Relaxed point defects in GaGeSe (R-3m)

Each is one defect in a periodic cell, named by the atoms that it adds and removes. Nearby atoms may have rearranged, and its site needn't be the most stable one. Unless it was free, the lattice is the bulk crystal's, which may come from another functional.

One Se vacancy (Ga20Ge20Se19), relaxed in r2SCANh:
59
Lattice="9.6817 -3.3539 0 -13.5544 5.5898 -11.4318 0 13.4154 0" pbc="T T T"
Se -3.89 4.479 -9.666
Se -9.71 7.806 -9.673
Se -1.931 7.858 -9.658
Se -3.887 11.141 -9.677
Se -7.767 11.191 -9.667
Se -5.776 14.535 -9.668
Se -1.919 14.562 -9.664
Se -5.953 7.676 -9.606
Se -9.591 14.735 -9.617
Ga -1.926 3.358 -8.576
Ga -8.004 6.287 -8.598
Ga -3.92 6.751 -8.581
Ga -5.867 9.978 -8.6
Ga -9.696 10.051 -8.583
Ga -1.865 10.149 -8.61
Ga -3.808 13.362 -8.587
Ga -7.771 13.453 -8.582
Ga -9.418 17.211 -8.609
Ga -5.484 3.165 -8.418
Ge 1.891 3.332 -6.173
Ge -3.868 6.715 -6.157
Ge -0.009 6.705 -6.158
Ge -5.819 10.05 -6.173
Ge -1.922 10.082 -6.18
Ge 1.939 10.063 -6.159
Ge -3.872 13.404 -6.162
Ge 0.003 13.469 -6.185
Ge -1.925 3.357 -6.141
Ge -5.842 3.374 -6.048
Ge -3.86 2.22 -5.29
Ge -5.826 5.636 -5.278
Ge -1.943 5.587 -5.274
Ge 1.928 5.567 -5.312
Ge -0.002 8.94 -5.298
Ge -3.863 8.955 -5.311
Ge -5.812 12.284 -5.301
Ge -1.911 12.311 -5.311
Ge 1.885 12.288 -5.276
Ge -0.01 2.236 -5.201
Ga 5.798 -1.124 -2.856
Ga 3.861 2.24 -2.851
Ga 1.929 5.578 -2.876
Ga 5.813 5.592 -2.882
Ga -0.003 8.942 -2.871
Ga 3.871 8.936 -2.874
Ga -1.932 12.305 -2.875
Ga 1.921 12.302 -2.85
Ga -0.031 2.255 -2.794
Ga -1.937 5.591 -2.848
Se 1.93 1.117 -1.755
Se 5.8 1.108 -1.773
Se 3.876 4.477 -1.782
Se -1.941 7.83 -1.775
Se 1.937 7.821 -1.79
Se 5.812 7.823 -1.79
Se -0.007 11.174 -1.771
Se 3.864 11.172 -1.781
Se -1.97 1.108 -1.739
Se -0.003 4.496 -1.732
